Relaxed structures: HfSi2 on ZnTe(110)

The contact is strained to fit the semiconductor's face, in one or more orientations, and the learned potential PET-MAD chose the terminations. DFT then relaxed each cell, with the semiconductor's middle held.

A periodic cell with two interfaces (Hf30Si47Te40Zn34), relaxed in r2SCAN:
151
Lattice="4.3237 6.1147 0 -8.6474 6.1147 0 1.0404 3.5722 43.7669" pbc="T T T"
Zn -4.324 6.115 1.081
Zn 0 6.115 1.081
Te -6.486 7.643 1.081
Te -2.162 7.643 1.081
Te 2.162 7.643 1.081
Zn -4.324 12.229 1.081
Zn -2.162 3.057 3.243
Te -4.324 4.586 3.243
Te 0 4.586 3.243
Zn -6.486 9.172 3.243
Zn -2.162 9.172 3.243
Te -4.324 10.701 3.243
Zn -4.324 6.115 5.405
Zn 0 6.115 5.405
Te -6.486 7.643 5.405
Te -2.162 7.643 5.405
Te 2.162 7.643 5.405
Zn -4.324 12.229 5.405
Te -4.33 4.597 7.51
Te -4.32 10.718 7.547
Zn -2.165 3.079 7.579
Te -0.003 4.605 7.576
Zn -6.495 9.199 7.578
Zn -2.155 9.188 7.56
Zn -4.353 12.372 9.631
Zn -4.325 6.145 9.654
Te -2.14 7.61 9.652
Te -6.484 7.699 9.74
Te 2.12 7.683 9.72
Zn 0.017 6.046 9.841
Zn -2.13 9.458 11.473
Te -4.389 10.774 11.718
Te -4.275 4.678 11.764
Zn -2.099 3.152 11.863
Zn -6.643 9.324 11.855
Te -0.054 4.759 12.108
Te 2.278 7.574 14.081
Te -6.405 7.961 14.245
Te -2.163 8.981 14.248
Zn -3.705 11.325 14.203
Te -3.24 5.221 15.073
Hf 4.28 6.859 16.368
Hf -3.71 7.737 16.431
Hf 1.374 8.804 16.451
Hf -6.595 9.685 16.495
Hf -1.472 10.782 16.486
Hf -0.855 5.722 16.603
Si -4.067 10.361 16.734
Si 1.724 6.18 16.975
Si -0.465 3.227 17.184
Si -1.141 8.243 17.192
Si -6.166 7.159 17.272
Si -2.032 4.295 18.547
Si -4.531 6.053 18.49
Si -2.68 9.318 18.576
Si -5.408 11.281 18.563
Si 0.344 7.186 18.698
Si -7.647 8.249 18.698
Hf 0.657 4.662 19.465
Hf -2.195 6.785 19.509
Hf 2.832 7.77 19.465
Hf -5.106 8.711 19.476
Hf -0.102 9.72 19.505
Hf -2.914 11.824 19.47
Si -0.428 3.153 21.566
Si -3.305 5.195 21.567
Si -0.778 5.69 21.594
Si 1.749 6.211 21.559
Si -6.179 7.22 21.566
Si -3.663 7.739 21.598
Si -1.146 8.246 21.594
Si 1.384 8.758 21.598
Si -6.544 9.779 21.579
Si -4.025 10.284 21.565
Si -1.501 10.793 21.599
Si -4.382 12.831 21.58
Hf -1.857 4.172 23.715
Hf -4.746 6.21 23.721
Hf 0.304 7.223 23.715
Hf -7.629 8.253 23.709
Hf -2.589 9.273 23.726
Hf -5.467 11.308 23.707
Si 0.662 4.682 24.467
Si -2.222 6.722 24.467
Si 2.824 7.739 24.459
Si -5.108 8.76 24.467
Si -0.062 9.776 24.458
Si -2.946 11.82 24.459
Si 1.381 8.757 26.042
Si -6.549 9.778 26.049
Si -1.505 10.799 26.045
Si -4.386 12.838 26.046
Si -0.78 5.701 26.052
Si -3.666 7.743 26.058
Hf -0.421 3.153 26.805
Hf -3.309 5.188 26.794
Hf 1.742 6.21 26.804
Hf -6.189 7.229 26.806
Hf -1.139 8.257 26.798
Hf -4.024 10.293 26.806
Si 0.649 4.686 28.909
Si -4.75 6.207 28.942
Si -2.224 6.718 28.894
Si 2.815 7.736 28.922
Si -5.107 8.76 28.915
Si -2.573 9.281 28.947
Si -0.058 9.779 28.923
Si 2.461 10.279 28.941
Si -2.943 11.819 28.926
Si 0.307 7.237 28.953
Si -7.624 8.258 28.968
Si -5.473 11.304 28.958
Hf -0.803 5.685 30.965
Hf -3.657 7.728 30.952
Hf 1.422 8.764 30.996
Hf -6.56 9.801 31.023
Hf -1.494 10.82 30.994
Hf -4.408 12.832 31.054
Te 1.682 6.224 32.422
Te -1.122 8.251 32.363
Te -3.993 10.246 32.411
Te -1.848 13.373 32.394
Te 3.882 9.276 32.469
Te 1.03 11.336 32.471
Zn -4.632 12.609 33.919
Zn -2.307 7.342 34.507
Zn -4.762 7.057 34.626
Zn -3.651 9.105 35.876
Te -1.174 5.297 36.05
Te -1.302 11.178 36.145
Te -5.354 11.208 36.163
Zn 1.011 3.972 36.601
Zn 0.978 10.132 36.675
Zn -1.122 6.629 38.362
Zn 3.202 6.629 38.362
Te -3.283 8.158 38.362
Te 1.04 8.158 38.362
Zn -1.122 12.744 38.362
Te -3.283 14.273 38.362
Zn 1.04 3.572 40.524
Te -1.122 5.101 40.524
Zn -3.283 9.687 40.524
Zn 1.04 9.687 40.524
Te -5.445 11.215 40.524
Te -1.122 11.215 40.524
Zn -1.122 6.629 42.686
Zn 3.202 6.629 42.686
Te -3.283 8.158 42.686
Te 1.04 8.158 42.686
Zn -1.122 12.744 42.686
Te -3.283 14.273 42.686

A periodic cell with two interfaces (Hf36Si57Te40Zn37), relaxed in r2SCAN:
170
Lattice="4.3237 6.1147 0 -8.6474 6.1147 0 -0.4025 -0.981 48.0543" pbc="T T T"
Zn 0 0 1.081
Te -2.162 1.529 1.081
Zn -4.324 6.115 1.081
Zn 0 6.115 1.081
Te -6.486 7.643 1.081
Te -2.162 7.643 1.081
Zn -2.162 3.057 3.243
Zn 2.162 3.057 3.243
Te -4.324 4.586 3.243
Te 0 4.586 3.243
Zn -2.162 9.172 3.243
Te -4.324 10.701 3.243
Zn 0 0 5.405
Te -2.162 1.529 5.405
Zn -4.324 6.115 5.405
Zn 0 6.115 5.405
Te -6.486 7.643 5.405
Te -2.162 7.643 5.405
Zn -2.146 9.195 7.528
Te -4.317 10.72 7.542
Zn -2.186 3.073 7.558
Zn 2.177 3.065 7.559
Te -4.328 4.619 7.605
Te 0.005 4.57 7.567
Zn 0.007 0.14 9.611
Te -2.134 7.6 9.61
Te -2.216 1.539 9.72
Te -6.438 7.657 9.726
Zn -0.015 6.025 9.788
Zn -4.289 6.077 9.866
Zn -2.212 3.31 11.645
Zn -2.022 9.254 11.616
Zn 2.1 3.241 11.713
Te -4.287 10.742 11.651
Te -0.035 4.674 12.045
Te -4.359 4.72 12.147
Te -2.382 7.623 13.63
Zn -7.547 5.06 13.986
Te -2.51 1.505 14.322
Te -6.218 8.531 14.372
Hf 2.109 5.022 15.806
Hf -0.067 1.945 15.857
Hf -2.91 3.975 15.937
Hf -5.844 6.019 15.923
Hf -0.725 7.071 15.862
Hf -3.626 9.085 15.856
Si -5.386 3.462 16.499
Si -0.361 4.47 16.584
Si -8.418 5.556 16.584
Si -3.346 6.535 16.561
Si -1.557 2.859 17.912
Si 0.759 6.104 17.905
Si -7.21 7.156 17.9
Si -5.213 9.99 17.855
Si -2.206 8.056 18.033
Si -4.39 4.986 18.097
Hf -6.943 4.5 18.796
Hf -1.833 5.494 18.816
Hf -1.1 0.38 18.857
Hf -4.036 2.45 18.859
Hf 0.989 3.504 18.855
Hf -4.729 7.543 18.855
Si -0.059 1.943 20.932
Si -2.933 3.98 20.934
Si 2.106 5.002 20.936
Si -5.83 6.018 20.93
Si -0.775 7.03 20.93
Si -3.67 9.082 20.926
Si -2.572 1.426 20.971
Si -5.47 3.468 20.962
Si -0.41 4.485 20.979
Si -8.351 5.512 20.977
Si -3.297 6.533 20.96
Si -6.19 8.57 20.974
Hf -1.501 2.962 23.068
Hf -4.381 5.001 23.057
Hf 0.66 6.019 23.072
Hf -7.262 7.037 23.069
Hf -2.22 8.058 23.058
Hf -5.102 10.093 23.075
Si -1.14 0.413 23.863
Si -4.024 2.453 23.868
Si 1.022 3.474 23.867
Si -6.902 4.489 23.866
Si -1.862 5.511 23.866
Si -4.739 7.546 23.869
Si -0.062 1.944 25.377
Si -2.942 3.982 25.378
Si 2.101 5.003 25.383
Si -5.82 6.015 25.378
Si -0.779 7.039 25.38
Si -3.66 9.075 25.384
Hf -2.584 1.434 26.195
Hf -5.459 3.468 26.19
Hf -0.423 4.494 26.191
Hf -8.343 5.513 26.182
Hf -3.298 6.528 26.192
Hf -6.187 8.564 26.182
Si -1.137 0.412 28.325
Si -4.023 2.454 28.329
Si -1.507 2.966 28.297
Si 1.027 3.469 28.322
Si -6.908 4.493 28.317
Si -4.379 4.999 28.296
Si -1.863 5.504 28.33
Si 0.66 6.02 28.293
Si -7.264 7.038 28.285
Si -4.745 7.55 28.316
Si -2.223 8.059 28.287
Si -5.103 10.094 28.276
Hf -0.079 1.974 30.407
Hf 2.099 4.98 30.4
Hf -5.799 5.998 30.392
Hf -0.781 7.045 30.432
Hf -3.663 9.084 30.393
Hf -2.944 3.972 30.451
Si -2.573 1.388 31.263
Si -5.481 3.476 31.255
Si -0.424 4.515 31.277
Si -8.262 5.667 31.345
Si -3.313 6.544 31.26
Si -6.261 8.398 31.376
Si -5.11 10.095 32.425
Si -2.176 8.031 32.743
Si -1.455 2.94 32.786
Si -4.457 5.037 32.832
Si 0.596 5.997 32.883
Hf -3.968 2.459 33.439
Hf 1.082 3.426 33.399
Hf -7.016 4.537 33.395
Hf -1.155 0.355 33.459
Hf -1.95 5.473 33.541
Hf -4.707 7.624 33.514
Te -7.282 7.039 35
Zn -1.942 8.621 35.116
Te -5.197 10.123 35.129
Zn -4.186 4.057 35.609
Zn -0.02 4.976 35.678
Te -2.824 1.118 35.87
Te -3.148 6.582 36.131
Te -0.38 3.753 38.198
Zn -2.535 2.199 38.299
Te -4.785 3.604 38.29
Te -4.676 9.803 38.404
Zn -2.625 8.193 38.451
Zn 1.771 2.446 38.782
Te 1.777 6.721 40.438
Zn -4.718 5.108 40.467
Zn -0.354 5.136 40.468
Zn 3.895 5.161 40.544
Te -6.89 6.642 40.511
Te -2.55 6.606 40.522
Zn -2.564 2.076 42.65
Te -4.726 3.605 42.65
Te -0.402 3.605 42.65
Zn -6.888 8.191 42.65
Zn -2.564 8.191 42.65
Te -4.726 9.72 42.65
Zn -4.726 5.134 44.812
Zn -0.402 5.134 44.812
Te -6.888 6.662 44.812
Te -2.564 6.662 44.812
Te 1.759 6.662 44.812
Zn -4.726 11.248 44.812
Zn -2.564 2.076 46.973
Te -4.726 3.605 46.973
Te -0.402 3.605 46.973
Zn -6.888 8.191 46.973
Zn -2.564 8.191 46.973
Te -4.726 9.72 46.973
